Relaxed structures from a DFT study of interstitial H near the interface of Si3N4 on Si(001)

They can include metastable forms and reference structures, such as a clean host or a free molecule. Learned potentials proposed many of the starting structures, and made any amorphous part.

A periodic cell (H19N72Si163, charge -1), relaxed in r2SCAN:
254
Lattice="11.5491 0 0 0 11.5491 0 0.5542 0.4135 28.1478" pbc="T T T"
N 6.833 3.521 0.033
H 2.402 7.845 0.026
Si 6.559 8.944 0.06
N 6.562 10.636 0.125
N 4.041 3.904 0.43
H 0.166 5.809 0.424
N 4.16 0.231 0.557
H 1.726 4.634 0.597
Si 9.738 0.443 0.795
Si 2.447 3.393 0.957
Si 9.882 4.547 0.97
Si 9.72 8.443 0.979
Si 5.611 3.804 1.219
Si 2.538 11.538 1.218
Si 5.644 11.428 1.409
Si 2.81 7.746 1.462
Si 5.205 7.855 1.581
Si 9.942 2.372 2.221
Si 9.807 6.383 2.392
Si 5.876 5.831 2.543
Si 9.646 10.203 2.482
Si 2.22 1.885 2.649
Si 5.973 1.937 2.587
Si 2.235 5.772 2.627
Si 2.185 9.7 2.609
Si 5.729 9.709 2.945
Si 8.019 2.189 3.735
Si 0.184 2.215 3.788
Si 7.889 6.082 3.778
Si 0.218 6.161 3.783
Si 0.109 9.935 3.79
Si 4.1 2.018 4.028
Si 4.047 5.929 4.05
Si 7.838 9.885 3.962
Si 3.862 9.808 4.251
Si 7.934 4.114 5.13
Si 0.184 4.174 5.124
Si 0.162 0.288 5.199
Si 7.895 0.307 5.239
Si 0.142 8.008 5.208
Si 4.062 3.995 5.327
Si 7.863 7.927 5.259
Si 4.017 7.823 5.434
Si 3.999 0.214 5.489
Si 9.833 4.104 6.532
Si 9.81 0.233 6.617
Si 2.067 4.076 6.574
Si 6.031 4.069 6.586
Si 2.028 7.907 6.644
Si 9.797 7.933 6.603
Si 6.008 0.248 6.692
Si 2.011 0.252 6.697
Si 5.983 7.928 6.678
Si 9.813 2.2 7.936
Si 2.041 2.199 7.999
Si 5.991 2.193 8.007
Si 2.058 5.977 7.971
Si 5.978 5.979 7.98
Si 9.811 5.997 7.953
Si 2.068 9.822 7.999
Si 5.996 9.84 8.024
Si 9.795 9.835 7.991
Si 4.011 2.191 9.308
Si 7.918 2.191 9.345
Si 4.012 5.994 9.298
Si 7.892 5.988 9.335
Si 11.714 5.97 9.348
Si 4.023 9.819 9.325
Si 11.69 2.189 9.364
Si 7.892 9.814 9.393
Si 11.717 9.793 9.373
Si 4.019 0.225 10.614
Si 11.717 0.217 10.647
Si 7.9 0.241 10.651
Si 4.001 4.105 10.692
Si 7.885 4.106 10.737
Si 4.016 7.882 10.709
Si 11.717 4.099 10.755
Si 7.872 7.862 10.756
Si 11.728 7.853 10.757
Si 5.947 0.258 11.946
Si 2.106 0.234 11.973
Si 9.809 11.707 11.997
Si 2.113 4.106 12.108
Si 5.914 4.112 12.057
Si 9.802 4.1 12.108
Si 9.798 7.812 12.12
Si 2.12 7.857 12.131
Si 5.917 7.856 12.113
Si 9.812 2.09 13.289
Si 5.879 2.156 13.332
Si 2.074 9.879 13.339
Si 5.976 9.895 13.288
Si 2.147 2.128 13.367
Si 9.799 9.781 13.367
Si 5.881 5.936 13.571
Si 9.804 5.943 13.606
Si 2.142 5.953 13.612
Si 7.854 2.035 14.539
Si 11.731 2.037 14.609
Si 4.046 10.033 14.582
Si 7.863 9.749 14.683
Si 11.71 9.79 14.724
Si 4.024 2.207 14.806
Si 7.81 5.858 14.928
Si 11.764 5.936 14.997
Si 4.026 5.936 15.126
Si 7.852 11.727 15.927
Si 4.121 8.228 15.979
Si 11.642 11.732 16.03
Si 4.012 0.286 16.134
Si 7.87 3.752 16.085
Si 11.72 3.8 16.109
Si 7.77 7.875 16.152
Si 11.84 7.986 16.252
Si 3.997 3.81 16.587
H 9.61 9.79 17.143
Si 9.681 0.677 17.296
Si 9.798 3.154 17.288
Si 9.74 8.301 17.312
Si 2.358 8.672 17.402
Si 6.03 11.698 17.387
Si 1.993 11.78 17.407
Si 5.906 8.529 17.472
Si 6.177 3.215 17.645
Si 1.81 3.301 17.737
N 6.074 10.132 18.187
N 2.11 10.237 18.263
N 6.29 1.545 18.449
N 1.63 1.631 18.487
N 2.771 7.419 18.546
N 5.654 7.369 18.742
H 6.391 6.673 18.821
N 9.808 3.99 18.877
N 6.656 4.325 18.948
N 1.338 4.514 18.941
H 11.586 7.165 18.899
H 6.805 10.097 18.908
N 4.022 5.081 19.43
Si 4.18 6.815 19.408
N 11.13 9.871 19.442
Si 9.925 11.136 19.41
Si 1.356 7.315 19.541
Si 9.821 8.693 19.619
Si 8.231 4.051 19.677
Si 11.335 4.233 19.763
Si 1.243 10.131 19.795
Si 0.784 1.349 20.054
N 8.748 10.055 20.13
N 10.671 0.849 20.234
Si 6.425 1.665 20.21
Si 5.372 4.28 20.186
Si 2.475 4.874 20.262
H 10.051 1.63 20.423
N 7.832 2.598 20.61
N 1.636 8.714 20.55
N 5.111 2.68 20.689
N 0.505 2.908 20.653
N 1.748 6.313 20.815
H 4.019 10.244 20.849
N 1.591 11.514 20.805
N 9.295 7.731 20.98
H 6.126 8.634 21.03
N 8.397 5.024 21.093
N 4.159 7.148 21.18
N 10.958 5.047 21.271
N 5.997 0.528 21.484
Si 2.583 7.702 21.531
H 6.523 5.765 21.607
Si 8.348 9.181 21.604
N 5.783 5.077 21.662
Si 9.602 6.125 21.688
N 6.622 9.185 21.729
N 3.093 4.342 21.8
N 3.994 10.361 21.864
Si 11.255 3.465 22.047
Si 8.306 3.561 21.998
Si 4.894 1.763 22.143
Si 4.286 5.675 22.209
Si 2.659 11.435 22.224
N 3.18 1.536 22.349
Si 5.704 10.541 22.284
N 9.791 2.749 22.377
H 11.6 8.758 22.53
Si 2.508 3.067 22.824
H 10.996 11.535 22.766
N 11.306 7.939 23.051
N 2.412 8.024 23.119
N 0.826 3.003 23.208
N 8.956 9.494 23.233
N 9.296 6.382 23.418
N 7.998 3.774 23.707
N 8.229 0.907 23.84
N 5.464 2.006 23.787
Si 9.817 8.045 23.839
N 2.09 10.774 23.778
N 10.877 11.47 23.776
Si 9.114 2.379 23.903
N 4.217 5.911 23.905
Si 1.101 7.377 23.936
N 6.051 10.792 23.994
N 1.345 5.734 24.083
H 4.439 7.881 24.249
Si 9.222 11.039 24.171
Si 2.668 9.196 24.317
Si 6.597 0.85 24.432
N 3.096 3.484 24.352
Si 8.395 5.292 24.483
H 0.609 5.232 24.584
Si 2.821 5.154 24.733
N 4.308 8.793 24.68
Si 0.78 11.469 24.733
Si 11.992 2.699 24.838
N 7.046 6.271 24.871
Si 4.481 2.755 25.045
Si 5.499 5.604 25.002
N 10.28 2.481 25.073
N 1.404 8.384 25.326
Si 5.568 9.732 25.285
N 1.3 1.402 25.452
N 10.09 8.354 25.559
N 5.25 4.1 25.769
N 8.814 10.802 25.848
N 11.973 4.029 25.907
N 9.116 4.857 26.012
N 11.873 10.662 26.121
N 6.597 0.978 26.174
N 3.945 1.635 26.234
Si 10.328 3.708 26.248
N 6.987 8.812 26.273
Si 11.661 8.984 26.266
Si 6.765 7.051 26.43
Si 8.818 9.193 26.361
N 2.819 5.286 26.455
N 5.191 6.492 26.542
N 4.78 10.526 26.54
Si 2.319 1.586 26.842
Si 5.059 0.592 26.986
Si 4.441 5.037 27.044
H 4.064 9.993 27.015
Si 8.021 11.916 27.027
Si 1.452 4.505 27.212
H 10.25 3.258 27.637
Si 8.564 5.059 27.681
N 7.776 6.562 27.682
N 2.065 2.991 27.8
Si 12.013 11.026 27.805
N 9.064 1.302 27.886
N 2.075 11.769 27.939
N 11.597 9.218 28.025
H 7.725 2.967 28.143
N 11.826 5.425 28.125
H 8.367 7.289 28.075
N 8.839 8.983 28.072

A periodic cell (H19N72Si163, charge -1), relaxed in r2SCAN:
254
Lattice="11.5491 0 0 0 11.5491 0 0.5542 0.4135 28.1478" pbc="T T T"
N 6.874 3.551 0.021
Si 6.557 8.968 0.044
N 11.377 5.068 0.062
N 6.536 10.656 0.11
H 0.169 5.973 0.366
N 4.053 3.924 0.452
N 4.148 0.232 0.573
Si 9.71 0.478 0.814
Si 9.919 4.59 0.99
Si 9.693 8.495 0.966
Si 2.482 3.492 1.149
Si 5.652 3.807 1.207
Si 2.538 11.537 1.246
Si 2.839 7.743 1.333
Si 5.638 11.429 1.414
Si 5.226 7.841 1.547
Si 9.968 2.399 2.225
Si 2.161 5.678 2.324
Si 9.723 6.464 2.325
Si 5.892 5.81 2.514
Si 9.646 10.219 2.492
Si 5.992 1.929 2.579
Si 2.158 9.644 2.578
Si 2.25 1.827 2.707
H 11.455 4.465 2.652
Si 5.725 9.686 2.929
Si 0.143 5.798 3.544
Si 8.039 2.161 3.725
Si 0.189 2.127 3.818
Si 7.881 6.067 3.758
Si 0.096 9.826 3.784
Si 3.974 5.78 3.885
Si 7.834 9.85 3.955
Si 4.137 1.934 4.051
Si 3.842 9.732 4.217
Si 7.955 4.086 5.113
Si 0.16 7.791 5.067
Si 0.17 0.183 5.19
Si 7.899 0.269 5.231
Si 0.227 4.058 5.188
Si 7.858 7.886 5.247
Si 4.052 3.929 5.304
Si 3.942 7.698 5.324
Si 4.006 0.121 5.49
Si 9.845 4.04 6.539
Si 9.836 7.842 6.532
Si 9.817 0.161 6.604
Si 2.093 3.999 6.614
Si 6.036 4.031 6.552
Si 1.989 7.823 6.588
Si 5.93 7.838 6.598
Si 2.014 0.177 6.692
Si 6.014 0.181 6.684
Si 9.811 2.132 7.924
Si 9.814 5.945 7.935
Si 9.807 9.743 7.942
Si 2.062 2.118 8.009
Si 5.984 2.144 7.978
Si 2.064 5.928 7.963
Si 5.971 5.928 7.957
Si 2.072 9.736 7.965
Si 5.973 9.751 7.977
Si 4.025 2.133 9.31
Si 7.911 2.135 9.322
Si 7.891 5.943 9.312
Si 11.715 5.925 9.334
Si 4.014 5.951 9.289
Si 7.888 9.731 9.338
Si 11.719 9.734 9.343
Si 4.019 9.763 9.306
Si 11.692 2.138 9.351
Si 4.027 0.167 10.606
Si 7.89 0.171 10.608
Si 11.718 0.162 10.624
Si 4.003 4.062 10.681
Si 7.882 4.059 10.713
Si 11.718 4.054 10.74
Si 4.021 7.839 10.702
Si 7.872 7.813 10.74
Si 11.729 7.81 10.744
Si 5.955 0.209 11.933
Si 2.106 0.197 11.956
Si 5.917 4.078 12.044
Si 9.801 11.664 11.966
Si 2.113 4.074 12.095
Si 9.799 4.066 12.09
Si 2.121 7.826 12.12
Si 5.921 7.824 12.105
Si 9.798 7.779 12.107
Si 5.883 2.12 13.314
Si 9.807 2.053 13.264
Si 2.076 9.85 13.331
Si 5.98 9.862 13.287
Si 2.146 2.097 13.351
Si 9.796 9.752 13.356
Si 2.142 5.927 13.6
Si 5.883 5.907 13.561
Si 9.803 5.914 13.592
Si 7.855 2.016 14.527
Si 11.728 2.021 14.592
Si 4.046 10.018 14.576
Si 7.865 9.733 14.683
Si 11.709 9.777 14.714
Si 4.025 2.19 14.79
Si 7.812 5.843 14.921
Si 11.764 5.924 14.986
Si 4.026 5.924 15.115
Si 7.85 11.717 15.925
Si 4.119 8.219 15.979
Si 11.642 11.725 16.021
Si 4.012 0.279 16.128
Si 7.868 3.739 16.074
Si 11.719 3.79 16.095
Si 7.771 7.862 16.153
Si 11.84 7.978 16.247
Si 3.995 3.805 16.57
H 9.613 9.79 17.129
Si 9.683 0.681 17.284
Si 9.799 3.155 17.279
Si 9.741 8.302 17.308
Si 2.357 8.683 17.4
Si 6.029 11.702 17.388
Si 1.99 11.791 17.402
Si 5.907 8.531 17.47
Si 6.172 3.221 17.639
Si 1.81 3.313 17.732
N 6.073 10.135 18.185
N 2.109 10.251 18.264
N 1.627 1.645 18.483
N 6.28 1.553 18.453
N 2.77 7.441 18.556
H 6.379 6.669 18.81
N 5.657 7.382 18.751
N 9.81 4.003 18.867
N 6.652 4.342 18.937
N 1.341 4.533 18.938
H 11.584 7.188 18.907
H 6.808 10.099 18.903
N 4.02 5.108 19.435
Si 4.179 6.841 19.415
N 11.129 9.898 19.443
Si 9.925 11.164 19.401
Si 1.354 7.34 19.547
Si 9.819 8.721 19.611
Si 8.23 4.074 19.662
Si 11.334 4.255 19.755
Si 1.242 10.155 19.796
Si 0.782 1.374 20.052
N 8.744 10.085 20.116
N 10.668 0.877 20.229
Si 6.418 1.692 20.212
Si 5.373 4.31 20.184
Si 2.474 4.9 20.264
H 10.048 1.658 20.416
N 7.828 2.626 20.604
N 1.631 8.74 20.556
N 5.108 2.713 20.693
N 0.507 2.933 20.655
N 1.747 6.338 20.822
N 1.59 11.542 20.809
H 4.005 10.272 20.867
N 9.294 7.769 20.979
H 6.129 8.677 21.029
N 8.396 5.057 21.075
N 4.156 7.181 21.188
N 10.954 5.077 21.263
N 5.992 0.569 21.497
Si 2.578 7.733 21.538
H 6.521 5.802 21.604
Si 8.349 9.225 21.596
N 5.784 5.111 21.661
Si 9.596 6.16 21.677
N 6.622 9.228 21.731
N 3.095 4.38 21.81
N 3.989 10.405 21.88
Si 11.252 3.497 22.043
Si 8.302 3.596 21.984
Si 4.886 1.804 22.151
Si 4.287 5.71 22.214
Si 2.654 11.481 22.233
Si 5.702 10.581 22.291
N 3.171 1.584 22.356
N 9.786 2.785 22.37
H 11.599 8.783 22.501
Si 2.506 3.115 22.837
H 11.031 11.576 22.796
N 11.308 7.979 23.047
N 2.409 8.088 23.122
N 0.822 3.052 23.216
N 8.968 9.551 23.221
N 9.286 6.428 23.407
N 7.989 3.817 23.691
N 8.22 0.956 23.841
N 5.439 2.041 23.807
Si 9.817 8.095 23.828
N 2.098 10.848 23.806
N 10.894 11.533 23.806
Si 9.105 2.425 23.895
N 4.215 5.954 23.914
Si 1.102 7.439 23.941
N 6.053 10.832 23.997
N 1.354 5.796 24.095
H 4.435 7.932 24.239
Si 9.228 11.095 24.171
Si 2.666 9.257 24.325
Si 6.588 0.891 24.439
N 3.083 3.537 24.372
H 0.597 5.286 24.546
Si 8.385 5.336 24.469
Si 2.824 5.21 24.75
N 4.302 8.833 24.688
Si 11.983 2.756 24.843
Si 0.799 11.553 24.777
N 7.037 6.314 24.867
Si 5.494 5.647 25.015
N 10.276 2.524 25.062
Si 4.467 2.802 25.067
N 1.4 8.447 25.33
Si 5.559 9.779 25.286
N 1.296 1.499 25.53
N 10.091 8.414 25.547
N 5.244 4.144 25.781
N 8.802 10.854 25.841
N 11.942 4.094 25.906
N 9.108 4.896 25.99
N 11.885 10.729 26.147
N 6.575 1.023 26.18
Si 10.297 3.736 26.248
N 3.924 1.741 26.312
N 6.973 8.854 26.263
Si 11.657 9.051 26.27
Si 8.809 9.243 26.343
Si 6.767 7.09 26.431
N 2.817 5.344 26.485
N 4.739 10.594 26.509
N 5.194 6.524 26.562
Si 2.305 1.733 26.946
Si 7.999 0.403 27.03
Si 5.035 0.644 27.003
H 4.047 10.045 27.003
Si 4.448 5.064 27.07
Si 1.41 4.593 27.167
H 10.238 3.248 27.62
Si 8.602 5.107 27.674
N 7.798 6.604 27.665
Si 11.99 11.093 27.831
N 9.034 1.329 27.903
N 2.058 3.197 27.936
H 3.011 8.337 28.048
N 8.832 9.037 28.046
N 11.59 9.267 28.029
N 2.034 11.897 27.995
H 7.775 2.999 28.122
H 8.379 7.333 28.068

A periodic cell (H19N72Si163, charge +1), relaxed in r2SCAN:
254
Lattice="11.5491 0 0 0 11.5491 0 0.5542 0.4135 28.1478" pbc="T T T"
H 7.286 2.594 0.001
Si 6.56 8.967 0.024
N 6.948 3.561 0.078
N 6.565 10.655 0.113
H 0.371 6.039 0.337
N 4.068 3.934 0.453
N 4.158 0.224 0.567
Si 9.728 0.423 0.71
Si 9.943 4.928 0.806
Si 9.719 8.538 0.96
Si 2.503 3.471 1.138
Si 5.672 3.813 1.217
Si 2.555 11.519 1.235
Si 2.83 7.728 1.323
Si 5.647 11.415 1.404
Si 5.223 7.841 1.535
H 9.997 3.521 1.668
Si 2.155 5.666 2.35
Si 9.793 6.514 2.425
Si 9.95 1.941 2.455
Si 5.895 5.818 2.505
Si 9.657 10.231 2.538
Si 5.986 1.909 2.572
Si 2.178 9.634 2.576
Si 2.291 1.802 2.696
Si 5.723 9.679 2.924
Si 0.215 6.043 3.711
Si 7.971 2.087 3.817
Si 7.879 6.039 3.772
Si 0.132 9.856 3.795
Si 0.272 2.065 3.875
Si 3.987 5.766 3.898
Si 7.822 9.835 3.968
Si 4.154 1.917 4.066
Si 3.852 9.724 4.224
Si 0.175 4.085 5.116
Si 7.946 4.066 5.128
Si 0.184 7.901 5.17
Si 0.201 0.156 5.27
Si 7.874 0.212 5.3
Si 4.056 3.916 5.305
Si 3.96 7.692 5.327
Si 7.862 7.868 5.255
Si 4.013 0.105 5.505
Si 9.834 4.04 6.536
Si 9.817 0.154 6.637
Si 2.069 4.011 6.565
Si 6.027 4.016 6.569
Si 2.039 7.828 6.634
Si 5.937 7.822 6.612
Si 9.817 7.843 6.569
Si 2.046 0.167 6.74
Si 5.995 0.155 6.734
Si 9.818 2.134 7.937
Si 2.046 2.14 8.001
Si 5.982 2.136 7.997
Si 2.059 5.909 7.969
Si 5.975 5.915 7.97
Si 9.818 5.934 7.952
Si 2.085 9.734 8.012
Si 5.97 9.724 8.007
Si 9.813 9.743 7.98
Si 4.013 2.147 9.311
Si 7.913 2.138 9.333
Si 4.014 5.937 9.296
Si 7.892 5.934 9.325
Si 11.718 5.918 9.35
Si 4.027 9.745 9.343
Si 11.694 2.139 9.364
Si 7.888 9.72 9.361
Si 11.725 9.726 9.374
Si 4.022 0.172 10.606
Si 7.895 0.17 10.615
Si 11.721 0.162 10.638
Si 4.003 4.059 10.697
Si 7.885 4.055 10.729
Si 4.019 7.819 10.722
Si 11.72 4.05 10.755
Si 7.876 7.801 10.757
Si 11.732 7.799 10.764
Si 5.954 0.213 11.932
Si 2.109 0.194 11.966
Si 9.803 11.661 11.975
Si 2.115 4.071 12.109
Si 5.919 4.076 12.055
Si 9.802 4.063 12.103
Si 2.123 7.815 12.138
Si 5.923 7.812 12.117
Si 9.801 7.77 12.121
Si 9.811 2.049 13.272
Si 5.886 2.117 13.32
Si 2.078 9.845 13.337
Si 5.979 9.86 13.284
Si 2.15 2.093 13.359
Si 9.799 9.748 13.362
Si 2.144 5.92 13.616
Si 5.886 5.901 13.574
Si 9.806 5.908 13.606
Si 7.858 2.011 14.531
Si 11.732 2.016 14.597
Si 4.049 10.016 14.578
Si 7.865 9.731 14.682
Si 11.711 9.773 14.719
Si 4.029 2.187 14.796
Si 7.815 5.839 14.929
Si 11.766 5.92 14.997
Si 4.03 5.92 15.126
Si 7.853 11.713 15.926
Si 4.124 8.217 15.98
Si 11.645 11.72 16.025
Si 4.016 0.275 16.131
Si 7.874 3.735 16.076
Si 11.724 3.786 16.097
Si 7.773 7.861 16.152
Si 11.844 7.975 16.251
Si 4 3.802 16.574
H 9.617 9.79 17.125
Si 9.686 0.679 17.283
Si 9.804 3.149 17.279
Si 9.743 8.302 17.305
Si 2.361 8.682 17.4
Si 6.032 11.697 17.389
Si 1.994 11.788 17.404
Si 5.912 8.53 17.471
Si 6.177 3.215 17.635
Si 1.815 3.308 17.731
N 6.076 10.132 18.187
N 2.114 10.248 18.264
N 1.63 1.642 18.484
N 6.286 1.55 18.45
N 2.772 7.438 18.554
N 5.664 7.377 18.747
H 6.383 6.659 18.797
N 9.817 3.998 18.867
N 6.658 4.338 18.933
N 1.345 4.528 18.937
H 11.583 7.182 18.908
H 6.813 10.097 18.903
N 4.025 5.105 19.434
Si 4.184 6.838 19.406
N 11.131 9.899 19.442
Si 9.929 11.165 19.401
Si 1.355 7.335 19.545
Si 9.823 8.723 19.606
Si 8.236 4.072 19.655
Si 11.341 4.252 19.752
Si 1.244 10.152 19.793
Si 0.785 1.373 20.05
N 8.747 10.086 20.116
N 10.671 0.878 20.231
Si 6.425 1.691 20.206
Si 5.381 4.307 20.176
Si 2.478 4.896 20.259
H 10.049 1.663 20.394
N 7.835 2.624 20.603
N 1.63 8.736 20.556
N 5.113 2.712 20.688
N 0.515 2.932 20.661
N 1.752 6.334 20.821
N 1.591 11.539 20.809
H 4.002 10.245 20.868
N 9.304 7.772 20.981
H 6.133 8.664 21.038
N 8.4 5.057 21.069
N 4.164 7.18 21.183
N 10.959 5.076 21.262
N 5.998 0.57 21.497
Si 2.586 7.729 21.529
H 6.522 5.807 21.587
Si 8.352 9.225 21.589
N 5.793 5.106 21.656
Si 9.601 6.159 21.662
N 6.627 9.223 21.733
N 3.098 4.377 21.81
N 3.993 10.4 21.878
Si 11.255 3.499 22.041
Si 8.303 3.598 21.976
Si 4.887 1.804 22.14
Si 4.295 5.707 22.197
Si 2.659 11.48 22.22
Si 5.706 10.58 22.276
N 3.173 1.582 22.357
N 9.789 2.792 22.381
H 11.607 8.761 22.461
Si 2.507 3.112 22.83
H 11.033 11.595 22.792
N 11.319 7.988 23.049
N 2.421 8.085 23.116
N 0.821 3.057 23.226
N 8.971 9.554 23.224
N 9.293 6.432 23.398
N 7.984 3.822 23.689
N 8.225 0.957 23.849
N 5.441 2.043 23.804
Si 9.824 8.098 23.813
N 2.107 10.85 23.805
N 10.899 11.546 23.803
Si 9.101 2.431 23.895
N 4.223 5.952 23.902
Si 1.112 7.438 23.929
N 6.056 10.836 23.988
N 1.361 5.795 24.089
H 4.451 7.942 24.22
Si 9.235 11.096 24.161
Si 2.677 9.256 24.312
Si 6.588 0.894 24.424
N 3.086 3.534 24.371
Si 8.38 5.349 24.437
H 0.591 5.278 24.499
Si 2.835 5.21 24.724
N 4.31 8.831 24.69
Si 11.974 2.756 24.845
Si 0.809 11.553 24.76
N 7.037 6.329 24.854
Si 5.498 5.647 24.996
N 10.264 2.523 25.08
Si 4.474 2.807 25.058
N 1.417 8.435 25.329
Si 5.558 9.792 25.27
N 1.287 1.5 25.54
N 10.102 8.405 25.548
N 5.266 4.143 25.779
N 8.821 10.854 25.845
N 11.929 4.095 25.921
N 9.099 4.909 25.972
N 11.901 10.717 26.131
N 6.575 1.02 26.174
Si 10.284 3.744 26.241
Si 11.669 9.038 26.248
N 3.925 1.756 26.32
N 6.987 8.868 26.271
Si 8.828 9.242 26.339
Si 6.754 7.109 26.404
N 2.84 5.339 26.466
N 5.193 6.529 26.55
N 4.748 10.595 26.511
Si 2.304 1.744 26.938
Si 7.996 0.399 27.005
Si 5.035 0.648 26.99
H 4.034 10.05 26.975
Si 1.435 4.612 27.132
Si 4.465 5.064 27.055
Si 8.574 5.146 27.615
H 10.2 3.35 27.651
N 7.765 6.623 27.659
Si 12.028 11.068 27.799
N 9.039 1.341 27.875
N 2.049 3.219 27.944
H 8.362 7.35 28.048
H 2.989 8.311 28.042
N 11.615 9.27 28.028
N 2.034 11.907 27.999
N 12.01 5.619 28.141
N 8.851 9.023 28.058
